Relaxed structures from a DFT study of C on Ge's site at the 90° Shockley partial in Ge (Fd-3m)

They can include metastable forms and reference structures, such as a clean host or a free molecule. Learned potentials proposed many of the starting structures, and made any amorphous part.

The defect in the dipole's cell (CGe575, charge -2), relaxed in r2SCAN:
576
Lattice="19.6782 -19.7375 0.0104 21.9969 19.7375 -0.0297 0 0 16.0607" pbc="T T T"
Ge 20.502 -16.858 0.03
Ge 22.783 -16.02 0.022
Ge 15.73 -13.58 0.023
Ge 22.694 -13.562 0.013
Ge 18.047 -12.744 0.021
Ge 24.972 -12.693 0.006
Ge 11.007 -10.315 0.021
Ge 18.019 -10.275 0.013
Ge 24.946 -10.251 0
Ge 20.34 -9.451 0.008
Ge 20.374 -6.987 0.005
Ge 8.611 -6.151 0.014
Ge 15.73 -6.161 0.003
Ge 22.698 -6.161 -0.003
Ge 29.567 -6.18 -0.004
Ge 8.526 -3.673 0.004
Ge 15.835 -3.69 0.002
Ge 22.81 -3.698 -0.005
Ge 36.275 -3.739 0.043
Ge 3.824 -2.882 0.03
Ge 18.208 -2.877 -0.002
Ge 18.528 -0.423 0.005
Ge 38.213 -0.432 0.045
Ge 35.527 2.796 0.021
Ge 7.674 2.917 -0.001
Ge 21.158 2.871 -0.005
Ge 14.36 3.024 0.015
Ge 30.62 3.574 0.033
Ge 23.508 3.696 -0.008
Ge 37.821 3.691 0.012
Ge 16.662 3.774 -0.001
Ge 30.649 6.071 0.006
Ge 16.718 6.213 0.001
Ge 23.612 6.159 -0.007
Ge 33 6.914 0
Ge 19.025 7.015 -0.005
Ge 25.956 6.964 -0.004
Ge 25.982 9.434 -0.003
Ge 19.04 9.465 0.001
Ge 28.318 10.244 0.01
Ge 14.448 10.283 0.013
Ge 21.347 10.286 -0.006
Ge 14.41 12.719 0.044
Ge 21.305 12.745 -0.001
Ge 28.289 12.726 0
Ge 16.692 13.555 0.011
Ge 23.614 13.563 -0.004
Ge 23.515 16.024 0.001
Ge 18.864 16.848 0.016
Ge 31.861 -2.69 0.085
Ge 3.495 -0.416 0.094
Ge 35.847 0.333 0.109
Ge 1.127 0.412 0.052
Ge 7.952 0.448 0.079
C 31.916 -0.75 0.17
Ge 13.925 0.645 0.274
Ge 11.606 0.652 1.308
Ge 11.044 3.005 1.842
Ge 12.196 -6.089 1.947
Ge 12.233 -3.581 1.877
Ge 28.977 -0.481 1.9
Ge 31.465 0.126 1.872
Ge 24.356 0.399 1.928
Ge 8.716 7.077 1.934
Ge 17.044 -16.86 2.043
Ge 19.336 -16.019 2.039
Ge 19.234 -13.56 2.026
Ge 26.126 -13.524 1.998
Ge 14.509 -12.799 2.03
Ge 21.535 -12.732 2.018
Ge 14.504 -10.304 2.016
Ge 21.502 -10.274 2.012
Ge 28.378 -10.237 1.973
Ge 9.839 -9.451 2.029
Ge 16.841 -9.464 2.024
Ge 30.69 -9.474 1.991
Ge 23.804 -9.438 2.008
Ge 30.678 -7.054 1.987
Ge 16.876 -6.984 2.023
Ge 23.835 -6.986 2.004
Ge 9.842 -6.938 2.017
Ge 19.221 -6.167 2.016
Ge 26.143 -6.167 1.991
Ge 32.933 -6.167 2.042
Ge 5.03 -3.694 2.043
Ge 19.331 -3.699 2.017
Ge 26.247 -3.717 1.99
Ge 21.682 -2.873 2.002
Ge 28.559 -2.917 1.992
Ge 7.353 -2.83 2.05
Ge 14.678 -2.816 1.987
Ge 35.162 -2.84 2.04
Ge 21.979 -0.417 1.986
Ge 34.479 -0.444 2.049
Ge 17.494 0.427 2.034
Ge 39.361 0.412 2.022
Ge 31.807 2.635 1.997
Ge 4.265 2.886 2.023
Ge 17.721 2.886 2.01
Ge 24.667 2.853 1.986
Ge 34.214 3.519 2.012
Ge 27.065 3.628 1.977
Ge 20.044 3.709 2.004
Ge 6.509 3.77 1.984
Ge 13.273 3.905 1.995
Ge 34.172 6.035 2.005
Ge 27.133 6.11 1.99
Ge 20.145 6.168 2.002
Ge 13.298 6.311 2.005
Ge 29.498 6.896 2.031
Ge 22.468 6.994 2
Ge 15.605 7.053 2.008
Ge 29.51 9.405 2.016
Ge 15.601 9.483 2.015
Ge 22.497 9.457 2.003
Ge 17.896 10.297 2.007
Ge 24.821 10.275 2.003
Ge 17.851 12.741 2.011
Ge 24.791 12.743 2.006
Ge 20.142 13.565 2.008
Ge 27.114 13.573 2.008
Ge 20.039 16.016 2.011
Ge 22.322 16.848 2.006
Ge 22.011 19.311 2.017
Ge 32.912 -3.719 2.067
Ge 15.18 -0.384 2.083
Ge 4.669 0.432 2.101
Ge 7.084 -0.357 2.204
Ge 11.741 -0.356 3.612
Ge 11.129 -2.767 3.912
Ge 25.42 -0.43 3.949
Ge 27.762 0.339 3.867
Ge 35.907 0.358 3.909
Ge 9.887 3.859 3.863
Ge 9.874 6.285 3.918
Ge 20.512 -16.853 4.046
Ge 22.79 -16.011 4.041
Ge 15.74 -13.579 4.033
Ge 22.691 -13.559 4.027
Ge 18.055 -12.743 4.032
Ge 24.978 -12.726 4.017
Ge 11.005 -10.323 4.031
Ge 18.027 -10.278 4.026
Ge 24.94 -10.281 4.011
Ge 20.346 -9.454 4.02
Ge 27.232 -9.459 3.99
Ge 13.333 -9.439 4.014
Ge 20.381 -6.992 4.017
Ge 27.238 -7.032 3.998
Ge 13.349 -6.931 3.989
Ge 29.545 -6.292 3.996
Ge 22.7 -6.16 4.01
Ge 8.681 -6.064 4.035
Ge 15.711 -6.133 4.028
Ge 29.578 -3.889 3.992
Ge 22.812 -3.702 4.004
Ge 36.299 -3.729 4.02
Ge 15.788 -3.649 4.034
Ge 8.668 -3.54 4.029
Ge 3.796 -2.891 4.042
Ge 18.184 -2.861 4.026
Ge 25.137 -2.88 3.988
Ge 3.473 -0.425 4.05
Ge 38.267 -0.42 4.032
Ge 1.143 0.419 4.034
Ge 20.878 0.417 4.025
Ge 28.194 2.771 4.004
Ge 35.522 2.81 4.022
Ge 14.295 2.913 3.979
Ge 21.17 2.873 4.008
Ge 7.622 3.017 4.019
Ge 16.607 3.72 4.012
Ge 23.522 3.695 3.993
Ge 37.821 3.695 4.013
Ge 30.671 5.983 4.036
Ge 16.696 6.176 4.012
Ge 23.624 6.163 4
Ge 33.003 6.901 4.013
Ge 19.007 6.992 4.008
Ge 25.972 6.969 3.994
Ge 12.16 7.085 4.008
Ge 19.03 9.445 4.008
Ge 26.002 9.45 4.003
Ge 12.151 9.506 4.009
Ge 14.452 10.301 4.015
Ge 21.336 10.274 4.012
Ge 28.342 10.281 4.012
Ge 14.419 12.736 4.022
Ge 21.298 12.732 4.014
Ge 28.336 12.781 4.01
Ge 16.703 13.565 4.017
Ge 23.603 13.553 4.012
Ge 23.497 16.012 4.013
Ge 18.888 16.855 4.019
Ge 31.812 -2.997 4.143
Ge 18.503 -0.406 4.083
Ge 14.036 0.448 4.062
Ge 30.666 3.436 4.064
Ge 8.05 0.627 4.308
Ge 31.364 -0.605 4.489
Ge 10.36 0.642 5.348
Ge 29.046 -0.619 5.697
Ge 10.924 2.985 5.871
Ge 19.23 -13.565 6.044
Ge 26.124 -13.509 6.04
Ge 14.553 -12.747 6.037
Ge 21.532 -12.738 6.038
Ge 14.526 -10.269 6.021
Ge 21.497 -10.28 6.031
Ge 28.386 -10.251 5.993
Ge 9.838 -9.458 6.038
Ge 16.859 -9.448 6.03
Ge 23.8 -9.45 6.019
Ge 30.685 -9.447 6.027
Ge 16.891 -6.978 6.024
Ge 23.825 -7 6.018
Ge 30.681 -7.026 6.028
Ge 9.841 -6.949 6.038
Ge 19.232 -6.164 6.022
Ge 26.131 -6.188 6.004
Ge 12.189 -6.097 6.013
Ge 5.013 -3.717 6.039
Ge 19.345 -3.702 6.019
Ge 26.21 -3.748 5.999
Ge 12.218 -3.591 5.988
Ge 28.516 -2.985 5.972
Ge 21.694 -2.87 6.011
Ge 35.181 -2.897 6.036
Ge 7.314 -2.827 6.026
Ge 22.009 -0.419 6.015
Ge 34.972 -0.42 5.998
Ge 24.355 0.414 5.975
Ge 39.413 0.42 6.021
Ge 4.269 2.898 6.039
Ge 17.705 2.882 6.024
Ge 24.656 2.868 6.003
Ge 20.04 3.702 6.012
Ge 27.037 3.663 5.991
Ge 34.32 3.654 6.036
Ge 6.519 3.793 6.048
Ge 13.234 3.751 5.995
Ge 27.122 6.133 6.006
Ge 34.232 6.128 6.023
Ge 13.267 6.198 5.999
Ge 20.142 6.165 6.015
Ge 29.488 6.907 6.014
Ge 15.569 7.015 6.014
Ge 22.469 6.983 6.01
Ge 8.732 7.053 5.954
Ge 22.495 9.447 6.016
Ge 29.506 9.41 6.013
Ge 15.582 9.46 6.02
Ge 17.888 10.268 6.014
Ge 24.821 10.26 6.014
Ge 17.852 12.712 6.011
Ge 24.785 12.728 6.016
Ge 20.141 13.559 6.022
Ge 27.106 13.552 6.017
Ge 20.048 16.015 6.022
Ge 22.334 16.85 6.026
Ge 22.076 19.322 6.036
Ge 17.029 -16.86 6.059
Ge 19.328 -16.025 6.055
Ge 32.979 -6.242 6.07
Ge 32.959 -3.823 6.111
Ge 14.631 -2.814 6.067
Ge 6.801 -0.387 6.137
Ge 4.496 0.429 6.085
Ge 17.322 0.435 6.091
Ge 32.008 2.752 6.111
Ge 14.896 -0.344 6.202
Ge 32.654 0.343 6.346
Ge 10.226 -0.39 7.627
Ge 27.975 0.325 7.794
Ge 10.848 -2.805 7.92
Ge 25.54 -0.43 7.932
Ge 9.889 3.844 7.913
Ge 22.697 -13.558 8.046
Ge 24.975 -12.69 8.039
Ge 18.022 -10.27 8.044
Ge 24.949 -10.247 8.031
Ge 13.343 -9.46 8.03
Ge 20.343 -9.448 8.038
Ge 27.249 -9.426 8.001
Ge 13.375 -6.97 8.005
Ge 20.376 -6.984 8.035
Ge 27.27 -6.986 8.013
Ge 8.61 -6.153 8.044
Ge 15.729 -6.159 8.033
Ge 22.701 -6.159 8.026
Ge 29.576 -6.182 8.031
Ge 36.316 -3.784 8.021
Ge 8.524 -3.674 8.035
Ge 15.834 -3.689 8.032
Ge 22.813 -3.697 8.021
Ge 29.612 -3.736 8.027
Ge 18.207 -2.875 8.026
Ge 25.148 -2.873 8.004
Ge 18.531 -0.422 8.03
Ge 38.35 -0.429 8.038
Ge 20.87 0.419 8.002
Ge 36.044 0.377 8.01
Ge 28.22 2.793 7.968
Ge 7.673 2.916 8.03
Ge 21.161 2.873 8.021
Ge 14.358 3.024 8.043
Ge 30.635 3.564 8.04
Ge 23.514 3.695 8.013
Ge 37.827 3.704 8.046
Ge 16.659 3.781 8.027
Ge 30.657 6.064 8.028
Ge 16.714 6.222 8.028
Ge 23.615 6.158 8.02
Ge 9.865 6.266 7.963
Ge 33 6.925 8.023
Ge 12.163 7.044 8.003
Ge 19.024 7.017 8.023
Ge 25.962 6.96 8.018
Ge 25.984 9.431 8.025
Ge 12.157 9.466 8.007
Ge 19.038 9.466 8.028
Ge 28.325 10.229 8.031
Ge 14.456 10.265 8.042
Ge 21.346 10.284 8.025
Ge 21.306 12.741 8.03
Ge 28.291 12.716 8.027
Ge 16.715 13.52 8.021
Ge 23.614 13.56 8.028
Ge 23.517 16.021 8.032
Ge 18.892 16.838 8.033
Ge 20.508 -16.855 8.067
Ge 22.788 -16.017 8.057
Ge 15.736 -13.568 8.054
Ge 18.053 -12.738 8.052
Ge 11.007 -10.307 8.051
Ge 3.825 -2.883 8.064
Ge 3.508 -0.416 8.142
Ge 1.151 0.417 8.11
Ge 7.946 0.446 8.112
Ge 35.526 2.816 8.055
Ge 14.428 12.695 8.069
Ge 31.923 -2.979 8.151
Ge 13.925 0.645 8.303
Ge 32.488 -0.637 8.65
Ge 11.606 0.651 9.338
Ge 34.762 -0.627 9.816
Ge 12.232 -3.58 9.909
Ge 24.349 0.401 9.945
Ge 11.044 3.004 9.873
Ge 26.125 -13.527 10.031
Ge 14.499 -10.305 10.047
Ge 21.502 -10.274 10.043
Ge 28.375 -10.245 10.006
Ge 30.688 -9.487 10.023
Ge 23.804 -9.437 10.04
Ge 30.678 -7.069 10.025
Ge 23.834 -6.984 10.034
Ge 9.842 -6.937 10.048
Ge 19.218 -6.168 10.044
Ge 26.144 -6.163 10.021
Ge 12.195 -6.088 9.978
Ge 19.328 -3.7 10.044
Ge 26.24 -3.709 10.018
Ge 21.678 -2.873 10.026
Ge 28.553 -2.907 10.048
Ge 14.678 -2.815 10.017
Ge 21.974 -0.417 10.008
Ge 28.803 -0.442 9.954
Ge 17.721 2.891 10.037
Ge 24.666 2.854 10.011
Ge 34.169 3.52 10.046
Ge 27.063 3.63 10.003
Ge 20.046 3.711 10.032
Ge 6.511 3.768 10.017
Ge 13.273 3.903 10.025
Ge 34.157 6.04 10.031
Ge 27.133 6.111 10.018
Ge 20.144 6.171 10.032
Ge 13.298 6.309 10.035
Ge 22.469 6.992 10.029
Ge 8.716 7.071 9.965
Ge 15.605 7.053 10.042
Ge 29.51 9.399 10.046
Ge 22.496 9.456 10.035
Ge 17.898 10.291 10.04
Ge 24.821 10.272 10.032
Ge 17.853 12.734 10.046
Ge 24.79 12.74 10.038
Ge 20.143 13.561 10.042
Ge 27.114 13.567 10.036
Ge 20.042 16.012 10.043
Ge 22.324 16.846 10.04
Ge 17.039 -16.859 10.077
Ge 19.334 -16.019 10.073
Ge 19.232 -13.561 10.059
Ge 14.501 -12.803 10.059
Ge 21.534 -12.733 10.051
Ge 16.837 -9.466 10.054
Ge 9.837 -9.45 10.061
Ge 16.874 -6.985 10.053
Ge 32.966 -6.278 10.114
Ge 5.03 -3.698 10.075
Ge 35.212 -3.016 10.052
Ge 7.352 -2.832 10.082
Ge 15.182 -0.383 10.111
Ge 4.672 0.432 10.146
Ge 17.497 0.43 10.06
Ge 39.353 0.413 10.079
Ge 31.708 2.751 10.126
Ge 4.267 2.884 10.058
Ge 29.501 6.888 10.063
Ge 15.602 9.483 10.056
Ge 22.008 19.309 10.068
Ge 32.948 -3.862 10.158
Ge 7.086 -0.359 10.243
Ge 31.106 0.344 10.377
Ge 11.744 -0.356 11.642
Ge 11.129 -2.766 11.943
Ge 9.889 3.857 11.895
Ge 9.874 6.281 11.949
Ge 24.975 -12.729 12.048
Ge 24.937 -10.284 12.042
Ge 27.228 -9.463 12.021
Ge 13.33 -9.44 12.046
Ge 20.373 -7 12.046
Ge 27.23 -7.036 12.028
Ge 13.348 -6.932 12.021
Ge 29.538 -6.3 12.029
Ge 22.692 -6.166 12.04
Ge 29.565 -3.896 12.036
Ge 22.799 -3.708 12.031
Ge 25.12 -2.884 12.02
Ge 25.354 -0.428 11.996
Ge 38.131 -0.435 12.026
Ge 35.691 0.33 11.965
Ge 27.672 0.362 11.952
Ge 35.468 2.806 12.038
Ge 14.297 2.913 12.009
Ge 21.169 2.873 12.037
Ge 16.609 3.72 12.043
Ge 23.522 3.693 12.023
Ge 37.793 3.67 12.042
Ge 16.697 6.176 12.046
Ge 23.624 6.161 12.031
Ge 19.007 6.995 12.041
Ge 25.972 6.967 12.026
Ge 12.161 7.079 12.039
Ge 19.028 9.45 12.047
Ge 26.001 9.449 12.034
Ge 12.15 9.497 12.043
Ge 21.336 10.274 12.045
Ge 28.341 10.281 12.041
Ge 28.336 12.78 12.039
Ge 23.601 13.552 12.045
Ge 23.492 16.011 12.048
Ge 20.51 -16.856 12.079
Ge 22.788 -16.014 12.072
Ge 15.718 -13.598 12.064
Ge 22.688 -13.562 12.059
Ge 18.039 -12.759 12.063
Ge 11.003 -10.322 12.064
Ge 18.017 -10.29 12.056
Ge 20.338 -9.463 12.051
Ge 8.68 -6.064 12.066
Ge 15.71 -6.134 12.058
Ge 36.316 -3.761 12.094
Ge 15.789 -3.649 12.064
Ge 8.668 -3.541 12.06
Ge 3.793 -2.894 12.074
Ge 18.184 -2.861 12.054
Ge 3.462 -0.428 12.091
Ge 18.504 -0.405 12.11
Ge 1.125 0.415 12.086
Ge 14.04 0.449 12.091
Ge 20.879 0.416 12.054
Ge 28.165 2.792 12.051
Ge 7.625 3.015 12.051
Ge 30.648 6.03 12.112
Ge 32.993 6.902 12.05
Ge 14.455 10.277 12.073
Ge 14.424 12.706 12.115
Ge 21.294 12.733 12.051
Ge 16.705 13.538 12.065
Ge 18.886 16.853 12.051
Ge 31.794 -2.992 12.158
Ge 30.619 3.51 12.194
Ge 8.058 0.626 12.341
Ge 31.248 -0.635 12.669
Ge 10.366 0.643 13.38
Ge 28.937 -0.649 13.763
Ge 10.927 2.986 13.903
Ge 28.384 -10.253 14.024
Ge 23.791 -9.458 14.049
Ge 23.813 -7.01 14.048
Ge 26.116 -6.2 14.035
Ge 12.19 -6.096 14.044
Ge 26.177 -3.763 14.032
Ge 19.342 -3.706 14.049
Ge 12.22 -3.591 14.018
Ge 28.476 -3.022 14.016
Ge 21.69 -2.874 14.044
Ge 24.332 0.413 14.034
Ge 24.643 2.867 14.042
Ge 20.041 3.7 14.044
Ge 27.019 3.666 14.044
Ge 13.236 3.75 14.026
Ge 27.114 6.139 14.046
Ge 13.268 6.197 14.032
Ge 20.143 6.164 14.046
Ge 22.47 6.982 14.041
Ge 8.732 7.051 13.984
Ge 22.495 9.446 14.047
Ge 24.82 10.26 14.045
Ge 24.785 12.728 14.047
Ge 27.106 13.552 14.047
Ge 17.008 -16.873 14.085
Ge 19.312 -16.038 14.08
Ge 19.218 -13.576 14.074
Ge 26.123 -13.51 14.069
Ge 14.531 -12.773 14.07
Ge 21.522 -12.747 14.068
Ge 14.515 -10.287 14.051
Ge 21.489 -10.288 14.061
Ge 9.837 -9.457 14.073
Ge 16.85 -9.459 14.06
Ge 30.683 -9.453 14.056
Ge 16.885 -6.986 14.054
Ge 30.671 -7.033 14.063
Ge 9.842 -6.948 14.069
Ge 19.228 -6.17 14.052
Ge 32.947 -6.195 14.125
Ge 5.013 -3.718 14.068
Ge 35.158 -2.912 14.087
Ge 7.314 -2.828 14.056
Ge 14.633 -2.814 14.098
Ge 34.81 -0.465 14.116
Ge 21.992 -0.421 14.055
Ge 4.503 0.428 14.113
Ge 17.325 0.433 14.122
Ge 39.275 0.394 14.058
Ge 4.27 2.897 14.068
Ge 17.707 2.879 14.054
Ge 34.275 3.6 14.083
Ge 6.52 3.792 14.077
Ge 34.206 6.089 14.054
Ge 29.469 6.944 14.073
Ge 15.573 7.006 14.054
Ge 15.586 9.448 14.071
Ge 29.497 9.434 14.056
Ge 17.885 10.272 14.057
Ge 17.845 12.721 14.071
Ge 20.133 13.567 14.058
Ge 20.035 16.025 14.068
Ge 22.322 16.852 14.06
Ge 21.991 19.317 14.059
Ge 32.907 -3.756 14.173
Ge 6.806 -0.388 14.166
Ge 14.897 -0.344 14.232
Ge 31.96 2.661 14.217
Ge 32.462 0.18 14.624
Ge 10.23 -0.39 15.657
Ge 27.974 0.305 15.874
Ge 9.89 3.845 15.943
Ge 27.245 -9.427 16.029
Ge 13.376 -6.973 16.035
Ge 27.265 -6.988 16.041
Ge 29.635 -3.74 16.041
Ge 25.142 -2.875 16.044
Ge 10.85 -2.805 15.95
Ge 25.541 -0.43 15.981
Ge 20.865 0.417 16.044
Ge 28.213 2.78 16.01
Ge 9.865 6.268 15.993
Ge 12.163 7.047 16.034
Ge 12.155 9.468 16.038
Ge 13.342 -9.464 16.06
